Relaxed structures: amorphous SiO2/HfO2 with an oxide layer of 75% Li and 25% Be

Each slab has the added oxide between SiO2 below and HfO2 above. Learned potentials melted, quenched and relaxed it. DFT then relaxed only its middle, for up to 12 steps.

A slab (Be2Hf24Li6O101Si24), relaxed in r2SCAN:
157
Lattice="10.5 0 0 0 10.5 0 0 0 28" pbc="T T F"
O 6.786 10.088 5.444
O 9.535 0.22 5.649
O 4.285 0.281 5.637
O 1.712 0.873 5.572
O 4.627 8.132 5.703
O 7.779 2.079 6.003
O 3.583 2.873 5.995
O 4.343 5.45 5.95
O 2.183 6.984 6.018
Si 5.308 9.598 6.054
Si 8.001 0.454 6.181
Si 3.167 1.306 6.204
O 9.868 6.897 6.328
Si 0.483 0.132 6.383
Si 3.774 6.914 6.415
O 8.024 4.979 6.595
O 0.832 9.074 6.657
Si 4.42 4.039 6.778
Si 0.841 7.464 6.806
Si 7.532 3.424 6.927
O 5.934 3.531 6.985
Si 8.569 6.41 7.217
O 7.524 7.674 7.459
O 5.565 9.463 7.651
O 7.997 10.326 7.711
O 0.487 0.898 7.83
O 3.092 1.121 7.81
O 3.866 6.94 8.059
Si 7.041 9.083 8.213
O 8.294 2.97 8.278
O 3.903 4.361 8.293
O 1.005 6.893 8.33
Li 10.2 2.864 8.647
O 0.639 4.371 8.617
O 9.058 6.115 8.728
Si 1.804 0.98 8.775
Si 0.107 5.772 9.102
Si 3.947 5.738 9.166
Li 2.176 3.973 9.457
O 1.723 10.096 9.631
O 1.759 2.192 9.846
Si 7.843 2.668 9.822
O 7.081 8.792 9.776
O 5.231 5.892 10.143
O 7.898 1.059 10.191
O 6.569 3.413 10.243
O 2.674 5.839 10.203
O 9.378 3.053 10.41
O 0.127 5.99 10.736
O 8.377 6.986 11.309
Si 7.404 8.28 11.28
Si 1.81 9.826 11.253
O 2.325 8.278 11.405
Si 2.269 2.156 11.464
Li 5.357 3.085 11.565
Si 2.554 6.695 11.642
O 2.781 0.62 11.666
O 3.313 3.297 11.694
Si 7.735 0.716 11.768
Si 5.446 6.152 11.769
Si 9.524 6.045 11.93
O 6.085 7.643 11.944
Si 9.736 2.979 11.97
O 7.933 9.622 12.044
O 6.351 1.326 12.243
O 0.799 2.502 12.249
O 0.524 10.07 12.174
O 3.959 6.399 12.372
O 9.323 4.473 12.485
O 8.965 1.619 12.568
O 6.021 4.933 12.619
O 1.658 5.95 12.788
Li 3.206 4.582 13.178
O 9.866 6.796 13.337
Be 5.825 1.46 13.635
Hf 0.385 0.744 13.875
Be 6.129 4.104 13.94
O 5.156 2.807 14.044
Si 0.776 6.421 14.109
O 2.228 1.102 14.334
O 6.022 0.38 14.664
O 2.831 4.078 14.948
Li 8.81 5.404 14.929
O 1.447 7.628 14.893
O 10.119 2.22 15.051
O 7.111 4.37 15.069
O 0.408 5.224 15.116
Hf 3.493 2.297 15.226
O 10.225 9.955 15.174
Hf 6.517 0.7 16.436
O 8.065 9.47 16.569
Hf 1.675 4.616 16.66
Si 9.678 9.723 16.664
O 4.827 1.766 16.817
O 3.096 6.126 16.765
O 8.322 6.176 16.773
O 3.075 9.33 16.781
O 7.65 2.34 16.902
Hf 9.632 2.33 16.893
Hf 1.838 7.807 16.857
O 2.362 2.649 16.971
Hf 6.92 4.537 17.042
O 5.809 6.248 16.954
Hf 6.921 7.871 17.528
O 0.045 8.635 17.467
O 10.373 3.977 17.578
O 5.872 9.781 17.645
O 9.897 0.528 17.665
O 0.795 6.217 17.739
O 5.235 4.097 18.139
Hf 3.786 2.61 18.422
Hf 9.46 5.888 18.409
Hf 4.28 6.006 18.39
Hf 4.06 9.418 18.461
O 8.037 4.461 18.803
O 5.366 7.73 18.826
O 2.816 4.374 18.875
O 8.228 7.594 18.933
O 2.825 7.767 18.884
O 3.164 0.728 18.964
Li 0.097 9.71 19.117
O 4.115 2.518 20.562
O 9.366 2.514 20.558
O 4.115 6.016 20.561
O 9.364 6.012 20.559
O 4.115 9.515 20.561
O 9.364 9.512 20.559
O 1.586 2.514 20.758
O 6.837 2.513 20.756
O 1.587 6.015 20.756
O 6.836 6.013 20.754
O 1.587 9.515 20.757
O 6.835 9.513 20.755
Hf 2.699 0.765 21.045
Hf 7.949 0.763 21.041
Hf 2.7 4.266 21.045
Hf 7.95 4.263 21.041
Hf 2.701 7.765 21.044
Hf 7.949 7.764 21.042
Hf 0.112 2.513 22.145
Hf 5.364 2.513 22.146
Hf 0.112 6.012 22.145
Hf 5.363 6.013 22.145
Hf 0.113 9.512 22.146
Hf 5.363 9.512 22.146
O 4.066 0.766 22.519
O 9.315 0.766 22.517
O 4.066 4.27 22.521
O 9.315 4.265 22.518
O 4.066 7.766 22.52
O 9.315 7.764 22.517
O 1.257 0.763 22.569
O 6.508 0.763 22.568
O 1.256 4.263 22.567
O 6.508 4.262 22.567
O 1.257 7.764 22.569
O 6.509 7.762 22.565

A slab (Be2Hf24Li6O101Si24), relaxed in r2SCAN:
157
Lattice="10.5 0 0 0 10.5 0 0 0 27" pbc="T T F"
O 10.209 9.089 5.136
O 7.659 10.104 5.127
O 9.969 1.146 5.224
O 5.818 1.536 5.241
O 5.078 9.391 5.201
O 4.571 6.675 5.317
O 2.568 8.235 5.337
O 1.618 2.688 5.487
Si 6.171 0 5.702
O 4.926 4.071 5.688
O 2.42 5.132 5.728
Si 9.177 10.267 5.657
Si 4.148 8.184 5.791
O 7.561 3.459 5.876
Si 1.2 8.951 5.851
O 1.77 10.483 5.862
Si 0.911 1.338 5.993
Si 6.017 2.934 6.081
Si 4.015 5.354 6.106
Si 1.333 4.062 6.322
O 10.188 4.301 6.328
Si 8.727 3.839 6.965
O 0.701 8.116 7.155
O 6.209 0.022 7.332
O 9.097 10.41 7.297
O 4.386 8.223 7.413
O 0.667 1.459 7.592
O 5.759 2.565 7.651
O 4.184 5.686 7.714
O 1.819 3.884 7.843
O 8.077 5.046 7.827
O 8.884 2.545 7.939
Si 9.695 1.157 8.183
Si 5.887 1.155 8.442
Si 4.749 7.035 8.474
O 6.361 6.863 8.684
Si 0.97 7.788 8.69
O 1.715 6.332 8.822
Si 7.252 5.598 9.137
Si 1.355 4.769 9.161
O 4.526 0.968 9.31
O 2.076 8.829 9.335
O 7.083 1.247 9.546
O 10.261 4.977 9.483
O 10.071 7.691 9.455
O 9.859 0.61 9.667
O 6.221 4.553 9.833
O 3.99 6.966 9.886
Si 9.809 6.322 10.319
O 8.215 6.125 10.36
Si 3.226 8.262 10.427
Li 1.515 10.289 10.543
O 1.814 4.134 10.588
O 4.473 9.248 10.573
Si 4.37 0.344 10.817
Si 7.029 1.469 11.159
Si 9.852 0.861 11.274
O 0.002 2.329 11.396
Si 6.031 4.193 11.411
O 2.952 0.566 11.511
O 7.119 2.997 11.65
O 5.689 0.746 11.678
O 4.593 3.479 11.719
O 0.155 6.551 11.677
O 2.328 8.107 11.715
O 8.319 0.747 11.827
Si 1.039 3.464 11.897
O 0.219 10.188 11.87
O 6.217 5.458 12.366
Si 1.365 7.162 12.632
O 2.267 2.71 12.671
Be 2.577 0.977 13.044
O 0.318 4.315 13.025
Si 3.814 3.053 13.08
O 2.415 6.159 13.29
Be 0.457 9.874 13.406
O 4.065 1.542 13.679
O 0.662 8.197 13.657
Li 7.997 10.413 13.666
O 1.549 0.391 14.036
Hf 7.004 6.232 14.044
O 4.025 4.052 14.269
O 5.327 7.513 14.376
O 9.665 10.043 14.373
O 8.339 4.857 14.542
Hf 3.946 6.019 14.587
O 9.439 2.263 14.82
O 6.576 10.432 14.837
Hf 10.204 4.095 14.943
O 7.963 7.797 14.872
Hf 9.894 8.123 15.326
Hf 5.087 1.14 15.414
O 5.973 5.33 15.455
Hf 0.233 0.964 15.613
O 0.187 6.197 15.563
O 1.227 2.851 15.881
Hf 6.044 8.722 16.043
Li 7.814 0.879 16.108
O 6.591 2.342 16.107
O 2.986 6.221 16.169
O 4.483 9.934 16.249
Hf 7.331 4.13 16.405
O 0.259 9.527 16.537
O 4.024 1.929 16.922
O 9.329 4.354 16.948
O 7.483 9.569 17.246
O 9.38 1.043 17.287
O 5.229 7.498 17.444
O 9.389 7.644 17.423
Hf 2.409 2.845 17.553
Hf 0.169 6.074 17.599
Li 3.222 10.398 17.626
Li 5.168 3.156 17.968
O 3.773 4.384 18.033
Hf 3.68 6.336 18.02
Hf 9.32 9.666 17.965
O 1.673 1.052 18.13
Li 9.638 2.777 18.118
O 6.697 4.322 18.192
O 1.204 4.425 18.217
O 1.7 7.373 18.169
O 0 2.617 19.786
O 5.251 2.619 19.79
O 0.005 6.12 19.789
O 5.254 6.118 19.79
O 0.003 9.622 19.789
O 5.254 9.621 19.791
O 2.529 2.619 19.988
O 7.779 2.618 19.986
O 2.532 6.117 19.987
O 7.782 6.119 19.984
O 2.532 9.619 19.987
O 7.78 9.619 19.993
Hf 1.418 0.868 20.272
Hf 6.668 0.868 20.276
Hf 1.418 4.369 20.273
Hf 6.668 4.368 20.273
Hf 1.42 7.868 20.273
Hf 6.669 7.868 20.275
Hf 4.003 2.618 21.378
Hf 9.255 2.617 21.374
Hf 4.006 6.117 21.376
Hf 9.254 6.117 21.374
Hf 4.005 9.619 21.376
Hf 9.258 9.617 21.377
O 0.053 0.869 21.746
O 5.302 0.87 21.748
O 0.05 4.368 21.744
O 5.301 4.367 21.746
O 0.052 7.87 21.745
O 5.302 7.867 21.747
O 2.86 0.869 21.799
O 8.112 0.87 21.801
O 2.859 4.369 21.802
O 8.11 4.368 21.797
O 2.862 7.869 21.798
O 8.111 7.866 21.801

A slab (Be2Hf24Li6O101Si24), relaxed in r2SCAN:
157
Lattice="10.5 0 0 0 10.5 0 0 0 28" pbc="T T F"
O 7.376 3.233 5.248
O 6.539 0.26 5.656
Si 7.037 1.801 6.033
O 9.09 5.178 6.148
O 6.461 5.6 6.202
Si 7.638 4.477 6.289
O 8.537 1.467 6.561
O 10.352 9.984 6.618
O 4.227 7.091 6.662
O 6.605 8.215 6.721
O 0.634 2.072 6.841
O 5.668 2.308 6.773
O 10.481 7.232 6.876
Si 6.073 9.755 6.873
Si 5.798 6.813 7.031
O 4.453 9.65 7.01
Si 9.944 0.983 7.148
O 2.06 8.692 7.143
O 3.15 3.108 7.238
O 0.946 4.693 7.25
Si 10.15 5.696 7.274
Si 0.469 8.68 7.393
Si 3.575 8.362 7.48
Si 1.544 3.213 7.579
O 7.687 3.846 7.787
Si 4.573 2.698 7.899
O 6.627 10.364 8.289
O 5.784 6.479 8.638
O 9.738 0.863 8.748
O 5.279 3.87 8.814
O 9.519 5.755 8.767
O 4.537 1.378 8.855
O 0.088 8.867 8.975
O 3.736 7.984 9.069
O 1.504 2.949 9.167
Si 6.876 3.673 9.171
Si 5.978 0.838 9.42
O 7.02 2.114 9.593
Si 5.064 7.323 9.824
Si 10.032 10.181 9.767
Si 8.873 5.689 10.232
O 7.595 4.627 10.257
O 6.115 8.469 10.295
O 8.264 7.144 10.529
O 8.616 9.787 10.491
O 0.703 0.436 10.635
Si 1.398 2.04 10.595
Li 3.632 0.081 10.92
O 5.664 0.474 10.935
Si 7.608 8.525 10.958
O 4.723 6.345 11.062
O 2.82 1.85 11.297
O 10.01 5.373 11.278
Li 4.681 2.174 11.498
O 0.406 2.805 11.626
Li 7.498 0.87 11.651
O 2.721 9.485 12.058
Li 0.956 9.354 12.208
O 2.447 6.173 12.341
O 7.543 8.754 12.538
Si 4.024 6.422 12.551
O 10.416 7.881 12.61
O 8.536 1.94 12.702
Si 9.93 2.649 12.928
Hf 0.501 6.052 12.876
O 5.53 2.651 13.229
O 4.49 7.875 13.17
Li 2.215 1.702 13.319
Si 3.531 9.206 13.375
O 9.819 4.141 13.576
O 4.578 5.199 13.567
Be 5.755 4.155 13.73
O 4.164 0.227 13.759
Hf 8.872 8.345 13.947
O 0.344 1.78 14.028
Li 7.36 2.242 14.067
Si 4.718 1.667 14.302
O 9.97 9.877 14.427
Be 8.834 4.863 14.523
O 9.392 6.396 14.483
O 7.092 4.311 14.646
O 2.574 8.692 14.6
O 3.459 2.643 14.705
O 1.448 5.788 14.738
Si 10.263 0.755 15.215
O 5.921 1.281 15.33
Hf 3.086 4.644 15.369
O 7.523 8.469 15.404
O 8.84 1.263 15.863
Si 2.888 8.044 16.049
O 3.686 6.594 16.129
O 8.973 4.611 16.182
O 0.967 0.583 16.27
Si 7.324 4.516 16.332
Hf 0.102 5.938 16.378
O 1.524 4.275 16.588
O 1.419 7.736 16.747
O 3.851 9.17 16.733
O 6.719 5.947 16.761
Hf 7.093 1.133 16.884
O 4.408 4.28 16.852
O 6.898 3.174 17.159
Hf 7.539 7.853 17.202
O 9.422 7.32 17.353
O 7.004 9.819 17.808
Hf 4.615 6.098 18.103
Hf 1.369 0.676 18.197
O 5.443 1.191 18.218
O 2.887 2.294 18.315
O 5.744 7.742 18.323
Hf 4.806 9.56 18.382
O 0.229 2.221 18.549
Hf 4.808 3.126 18.532
Hf 1.471 3.737 18.521
O 0.48 5.666 18.518
O 3.061 7.385 18.78
Hf 1.136 7.701 18.824
O 0.217 9.658 18.809
O 5.966 4.833 19.008
O 3.261 4.739 19.094
O 3.04 10.209 19.095
O 1.361 3.535 20.69
O 4.855 3.535 20.689
O 8.358 3.54 20.684
O 1.356 8.786 20.687
O 4.864 8.787 20.685
O 8.355 8.788 20.687
O 1.357 0.811 20.887
O 4.861 0.811 20.881
O 8.359 0.816 20.872
O 1.361 6.06 20.882
O 4.858 6.063 20.879
O 8.358 6.063 20.88
Hf 3.109 4.946 21.175
Hf 6.607 4.947 21.17
Hf 10.108 4.949 21.17
Hf 3.108 10.198 21.17
Hf 6.611 10.195 21.169
Hf 10.106 10.198 21.171
Hf 1.358 2.284 22.274
Hf 4.86 2.28 22.272
Hf 8.358 2.282 22.266
Hf 1.358 7.532 22.27
Hf 4.86 7.532 22.27
Hf 8.357 7.533 22.271
O 3.108 3.574 22.648
O 6.607 3.573 22.64
O 10.107 3.576 22.641
O 3.108 8.825 22.639
O 6.608 8.824 22.645
O 10.103 8.825 22.642
O 3.11 1.133 22.698
O 6.613 1.131 22.695
O 10.103 1.134 22.697
O 3.11 6.384 22.698
O 6.607 6.382 22.697
O 10.108 6.384 22.696

A slab (Be2Hf24Li6O101Si24), relaxed in r2SCAN:
157
Lattice="10.5 0 0 0 10.5 0 0 0 28" pbc="T T F"
O 6.931 1.698 5.409
O 6.355 4.455 5.638
O 7.755 9.486 5.633
O 8.863 3.273 5.758
O 6.727 7.056 5.908
O 9.401 7.14 5.996
Si 7.271 3.165 6.053
Si 6.895 0.259 6.21
O 0.881 2.665 6.246
O 5.298 10.439 6.213
O 4.234 6.1 6.323
Si 8.002 7.991 6.295
Si 5.842 5.8 6.454
O 1.516 6.285 6.462
O 3.029 1.208 6.831
Si 10.006 3.238 6.895
O 3.01 3.944 6.853
Si 2.876 5.554 7.047
Si 10.464 6.344 7.002
Si 2.219 2.569 7.165
O 10.113 4.796 7.341
Si 4.367 0.51 7.416
O 7.133 3.147 7.666
O 7.339 0.576 7.769
O 8.03 8.326 7.879
O 6.109 5.636 8.041
O 9.803 2.257 8.213
O 5.075 1.674 8.319
O 10.271 7.116 8.426
O 4.183 9.731 8.378
Si 6.678 1.872 8.536
O 0.764 10.48 8.501
O 2.779 5.827 8.646
O 1.797 2.549 8.745
Si 0.538 1.458 8.951
Li 1.045 8.833 9.046
Si 8.895 7.682 9.084
Si 6.325 5.93 9.621
O 7.818 6.605 9.727
Si 3.387 6.715 9.904
O 5.001 6.831 9.964
O 2.973 8.326 10.004
Si 3.785 9.767 9.957
O 6.971 1.699 10.103
O 9.503 8.492 10.342
O 6.177 4.607 10.548
O 2.758 0.355 10.586
O 0.346 1.495 10.604
O 5.163 10.213 10.746
O 2.654 6.053 11.138
Si 5.876 1.148 11.215
Si 1.396 0.547 11.433
O 4.887 2.425 11.451
Li 10.162 3.045 11.599
O 0.854 9.56 11.721
Si 10.236 8.394 11.816
Si 5.565 3.886 11.898
O 0.787 4.327 12.113
Si 1.521 5.714 12.236
O 0.481 7.01 12.178
Li 6.867 9.14 12.213
O 6.716 0.687 12.511
O 6.687 7.37 12.511
O 4.492 4.804 12.673
O 1.592 1.311 12.861
O 6.775 3.421 12.857
O 9.153 8.784 12.934
O 9.534 1.846 13.16
Li 1.87 3.596 13.569
O 2.37 5.569 13.665
Hf 7.7 1.934 13.851
Si 6.976 6.778 13.919
Si 0.397 1.421 14.001
Si 4.105 5.469 14.205
O 8.377 5.866 14.189
O 5.792 5.817 14.523
O 0.221 10.495 14.736
Hf 9.086 9.355 14.815
O 0.754 2.682 14.922
O 7.836 0.277 14.958
O 7.275 8.036 15.033
O 4.052 4.061 15.132
O 7.789 3.47 15.28
Li 5.972 4.044 15.257
O 3.656 6.776 15.254
Li 1.798 6.014 15.43
Si 8.45 4.926 15.502
O 9.831 4.72 16.346
O 5.081 1.5 16.574
O 7.76 5.836 16.727
O 9.402 8.382 16.668
O 1.994 4.418 16.753
O 9.349 1.657 16.88
Hf 3.8 3.164 16.922
Hf 3.612 7.861 16.938
O 2.151 1.797 16.953
Hf 0.428 2.975 16.966
O 1.644 7.301 16.984
Hf 7.375 7.954 17.066
O 5.498 7.184 17.194
O 5.808 3.819 17.254
Be 0.292 8.137 17.628
O 3.715 9.756 17.685
O 7.233 9.804 17.882
Be 6.944 3.154 18.096
O 0.469 9.686 18.136
Hf 5.484 0.545 18.151
Hf 9.174 0.397 18.28
Hf 2.09 0.451 18.391
O 3.803 4.59 18.448
Hf 5.695 5.504 18.396
Hf 9.092 5.471 18.41
Hf 1.917 5.628 18.365
O 7.171 1.754 18.729
O 0.26 4.335 18.652
O 0.079 6.978 18.793
O 3.561 7.036 18.788
O 0.355 1.655 18.854
O 3.842 1.672 18.876
O 7.472 4.351 18.891
O 7.458 6.976 18.871
O 2.039 0.549 20.482
O 5.542 0.549 20.481
O 9.037 0.543 20.479
O 2.034 5.798 20.479
O 5.54 5.8 20.476
O 9.043 5.793 20.477
O 2.04 3.074 20.67
O 5.539 3.075 20.667
O 9.039 3.069 20.673
O 2.039 8.324 20.671
O 5.539 8.326 20.668
O 9.041 8.32 20.67
Hf 0.29 1.955 20.962
Hf 3.789 1.958 20.962
Hf 7.288 1.956 20.963
Hf 0.289 7.204 20.963
Hf 3.788 7.209 20.96
Hf 7.288 7.207 20.958
Hf 2.039 4.542 22.061
Hf 5.539 4.543 22.058
Hf 9.039 4.541 22.062
Hf 2.04 9.791 22.063
Hf 5.54 9.792 22.061
Hf 9.039 9.789 22.061
O 0.287 0.581 22.433
O 3.789 0.583 22.433
O 7.29 0.583 22.437
O 0.286 5.831 22.438
O 3.788 5.833 22.429
O 7.289 5.834 22.429
O 0.29 3.39 22.488
O 3.79 3.393 22.488
O 7.286 3.393 22.488
O 0.29 8.64 22.489
O 3.79 8.641 22.489
O 7.288 8.641 22.485

A slab (Be2Hf24Li6O101Si24), relaxed in r2SCAN:
157
Lattice="10.5 0 0 0 10.5 0 0 0 28" pbc="T T F"
O 0.493 5.216 5.367
O 2.573 7.153 5.554
O 10.473 7.84 5.809
O 10.097 2.412 5.97
Si 1.056 6.641 5.992
O 5.292 7.533 6.074
O 3.752 9.564 6.106
O 7.954 8.522 6.22
Si 0.107 3.94 6.359
O 7.368 5.939 6.434
Si 3.743 7.962 6.407
O 5.491 1.182 6.573
Si 6.806 7.455 6.69
O 10.063 10.273 6.697
O 2.925 1.389 6.845
Si 9.496 8.738 6.762
Si 4.159 0.345 6.999
O 8.011 1.134 7.106
Si 9.605 1.288 7.078
O 1.523 3.655 7.063
O 6.892 3.44 7.227
O 9.396 4.462 7.296
Si 6.64 1.864 7.504
Si 7.82 4.749 7.46
O 1.114 6.364 7.584
Si 2.595 2.684 7.736
O 3.295 7.754 7.971
O 3.906 3.559 8.055
O 6.683 7.696 8.302
O 9.544 8.254 8.323
O 5.128 5.672 8.523
O 4.412 10.347 8.535
O 10.08 1.79 8.572
Si 2.109 6.927 8.716
O 7.615 5.301 8.978
O 6.284 1.548 9.069
O 2.072 2.208 9.172
Si 4.027 4.717 9.176
Si 6.416 6.373 9.186
O 2.701 5.61 9.468
Si 5.394 0.368 9.691
O 1.335 7.983 9.665
Si 0.523 2.285 9.786
Si 10.178 7.89 9.792
O 9.899 6.336 10.095
O 0.14 3.809 10.162
O 6.274 9.735 10.44
O 4.647 4.327 10.665
O 4.408 1.065 10.754
O 6.125 6.559 10.773
Si 10.007 5.023 11.03
O 9.863 8.877 11.014
O 0.312 1.342 11.099
Li 1.183 9.858 11.102
O 8.501 4.687 11.54
O 7.943 0.794 11.689
Si 5.293 5.476 11.655
Be 9.473 0.818 11.926
Si 6.908 10.1 11.93
Si 4.071 0.498 12.221
O 2.742 10.082 12.262
O 0.344 5.279 12.373
O 4.105 6.218 12.426
Be 9.458 9.021 12.576
Li 1.747 1.592 12.662
Li 5.516 2.81 12.684
O 6.264 4.728 12.738
O 7.598 8.873 12.768
O 5.5 10.364 12.776
Si 7.912 4.789 13.039
O 3.844 1.821 13.118
O 9.874 10.455 13.135
O 2.021 7.548 13.452
Si 3.207 6.416 13.745
O 9.867 8.009 13.722
O 8.416 3.505 13.86
O 8.391 6.04 13.946
O 6.38 2.02 14.149
Hf 0.349 6.342 14.061
O 1.405 0.859 14.305
O 2.256 5.214 14.293
Hf 2.172 9.508 14.309
Hf 7.9 8.009 14.641
Hf 4.749 1.201 15.017
Si 7.568 2.717 15.017
O 3.887 9.924 14.962
O 4.007 6.828 15.067
Hf 10.119 0.305 15.254
Li 1.689 2.304 15.52
O 8.54 9.565 15.579
O 8.627 1.687 15.666
O 3.54 2.522 15.845
O 0.85 9.14 15.821
O 6.831 3.714 16.051
O 0.707 6.361 16.052
O 6.758 7.579 16.174
Hf 2.832 5.91 16.452
Li 7.599 0.342 16.621
O 5.827 0.805 16.598
O 0.724 1.181 16.738
O 1.873 4.043 17.087
Si 3.354 3.312 17.271
O 4.325 4.612 17.311
O 2.642 7.398 17.605
Hf 0.572 7.813 17.7
O 9.081 7.759 17.743
O 8.712 4.174 17.939
Hf 6.735 4.169 17.976
Hf 7.194 7.786 18.085
O 3.447 10.145 18.212
Hf 1.725 0.743 18.361
O 3.45 2.161 18.377
Hf 5.091 0.672 18.454
Hf 0.065 4.231 18.452
O 6.218 2.474 18.84
O 0.725 6.05 18.843
O 6.53 6.042 18.767
O 0.92 9.472 18.832
O 6.335 9.523 18.781
O 0.861 2.505 18.992
Li 3.505 8.277 19.02
O 4.856 0.774 20.544
O 10.106 0.771 20.54
O 4.856 4.277 20.546
O 10.107 4.272 20.536
O 4.855 7.773 20.547
O 10.104 7.771 20.537
O 2.135 0.77 20.744
O 7.385 0.77 20.73
O 2.137 4.269 20.74
O 7.386 4.27 20.732
O 2.136 7.772 20.742
O 7.382 7.768 20.738
Hf 1.023 2.52 21.026
Hf 6.271 2.519 21.022
Hf 1.023 6.02 21.022
Hf 6.268 6.018 21.029
Hf 1.022 9.519 21.025
Hf 6.27 9.52 21.024
Hf 3.61 0.77 22.132
Hf 8.856 0.768 22.122
Hf 3.608 4.27 22.133
Hf 8.859 4.267 22.121
Hf 3.608 7.77 22.134
Hf 8.859 7.766 22.123
O 4.906 2.523 22.498
O 7.712 2.518 22.545
O 10.154 2.522 22.496
O 4.905 6.021 22.508
O 10.154 6.017 22.493
O 4.907 9.522 22.503
O 7.714 9.521 22.546
O 10.155 9.516 22.496
O 2.463 2.52 22.557
O 2.462 6.021 22.553
O 7.713 6.016 22.551
O 2.464 9.521 22.556

A slab (Be2Hf24Li6O101Si24), relaxed in r2SCAN:
157
Lattice="10.5 0 0 0 10.5 0 0 0 27" pbc="T T F"
O 1.396 0.926 5.029
O 4.021 1.155 5.071
O 2.792 8.955 5.076
O 6.609 2.054 5.225
O 0.823 3.657 5.335
Si 2.76 0.124 5.49
O 9.337 1.757 5.477
O 4.261 6.503 5.526
O 4.731 3.863 5.6
Si 0.438 2.083 5.72
Si 5.057 2.26 5.757
O 1.676 6.366 5.924
Si 2.963 7.455 5.907
O 9.622 5.495 6.136
Si 7.914 2.068 6.23
Si 0.707 5.04 6.273
Si 5.08 5.308 6.325
O 6.716 5.609 6.337
O 8.079 3.522 6.934
Si 8.201 5.135 6.906
O 2.84 0.066 7.109
O 0.707 1.94 7.301
O 7.493 1.018 7.42
O 5.08 1.998 7.37
O 3.342 8.028 7.384
O 5.368 9.921 7.684
O 1.086 4.467 7.785
O 4.499 5.243 7.854
Si 3.788 9.513 7.877
Si 6.01 0.874 8.099
O 8.447 5.785 8.363
Si 0.792 3.009 8.504
Li 8.207 1.916 9.101
O 10.019 2.49 9.44
O 2.112 2.886 9.437
Si 4.643 5.511 9.431
O 6.408 1.563 9.523
O 3.556 9.254 9.483
O 6.108 6.197 9.606
Si 7.699 6.481 9.682
O 3.522 6.561 9.904
O 8.025 8.084 9.912
O 4.069 1.297 10.142
O 4.439 4.047 10.103
O 8.785 0.247 10.272
Si 3.394 2.829 10.431
O 6.251 9.874 10.547
Si 3.403 8.005 10.646
Li 2.637 0.006 10.714
O 0.913 0.499 10.739
Si 10.08 1.278 10.673
Si 5.563 0.859 10.772
Si 7.833 9.478 10.79
O 8.228 5.679 10.963
O 2.063 8.342 11.454
O 9.603 2.151 11.935
O 4.437 8.14 11.872
O 3.083 2.815 11.989
O 5.643 1.332 12.247
Li 1.071 9.763 12.199
O 7.99 9.285 12.397
Si 7.882 5.364 12.509
O 7.765 3.775 12.724
Li 5.999 8.406 12.742
Be 3.131 8.692 12.8
O 3.159 10.265 12.818
O 6.47 5.982 12.971
Hf 3.825 1.513 13.339
Si 8.86 2.711 13.251
O 9.15 5.954 13.329
O 0.131 0.093 13.594
O 3.931 5.709 13.718
O 1.269 5.496 13.91
O 8.254 1.58 14.177
O 9.92 3.621 14.193
Si 5.431 6.169 14.235
O 2.637 7.926 14.188
Hf 8.761 10.048 14.161
Si 10.205 5.274 14.336
Si 2.596 6.331 14.41
O 2.119 1.805 14.456
O 5.61 7.76 14.53
O 5.12 2.176 14.684
Si 1.03 0.668 14.854
O 9.553 8.477 14.94
Li 2.174 3.584 15.004
O 5.67 5.326 15.587
O 1.657 9.964 15.688
O 10.39 1.226 15.849
O 9.914 5.648 15.871
O 7.524 9.936 15.931
O 2.639 6.151 16.039
Hf 5.798 3.213 16.128
O 4.334 9.852 16.124
O 7.79 3.88 16.246
Hf 5.933 8.578 16.397
Hf 9.659 3 16.461
O 3.862 3.74 16.528
Hf 2.651 8.481 16.452
O 1.085 3.726 16.564
O 7.462 7.236 16.837
Hf 9.429 8.12 16.884
O 4.455 7.433 17.228
O 0.929 7.615 17.152
Be 2.487 3.258 17.287
O 5.906 1.659 17.448
Hf 4.212 5.482 17.585
O 2.654 1.787 17.739
Hf 7.874 5.438 17.688
Hf 0.681 5.598 17.671
Hf 7.651 0.433 17.804
Hf 4.123 0.52 17.805
O 8.899 1.853 17.814
Li 1.069 0.591 17.977
O 5.981 4.61 18.136
O 9.581 4.27 18.17
O 9.449 6.65 18.238
O 2.685 9.538 18.205
O 5.995 9.605 18.226
O 9.249 9.604 18.152
O 2.474 4.655 18.313
O 0.726 0.315 19.875
O 4.236 0.315 19.877
O 7.726 0.316 19.878
O 0.731 5.566 19.875
O 4.234 5.564 19.876
O 7.728 5.566 19.876
O 0.731 3.035 20.064
O 4.233 3.034 20.066
O 7.735 3.036 20.068
O 0.727 8.287 20.078
O 4.23 8.286 20.075
O 7.725 8.285 20.076
Hf 2.482 4.149 20.353
Hf 5.983 4.152 20.353
Hf 9.482 4.15 20.354
Hf 2.478 9.397 20.359
Hf 5.978 9.402 20.364
Hf 9.475 9.399 20.361
Hf 0.729 1.563 21.458
Hf 4.23 1.563 21.459
Hf 7.731 1.564 21.462
Hf 0.727 6.809 21.464
Hf 4.229 6.81 21.464
Hf 7.725 6.81 21.465
O 2.479 0.264 21.831
O 5.979 0.267 21.84
O 9.476 0.264 21.834
O 2.478 5.51 21.831
O 5.979 5.512 21.834
O 9.479 5.512 21.832
O 2.479 2.705 21.877
O 5.981 2.71 21.879
O 9.483 2.708 21.884
O 2.478 7.953 21.887
O 5.976 7.957 21.893
O 9.474 7.954 21.889
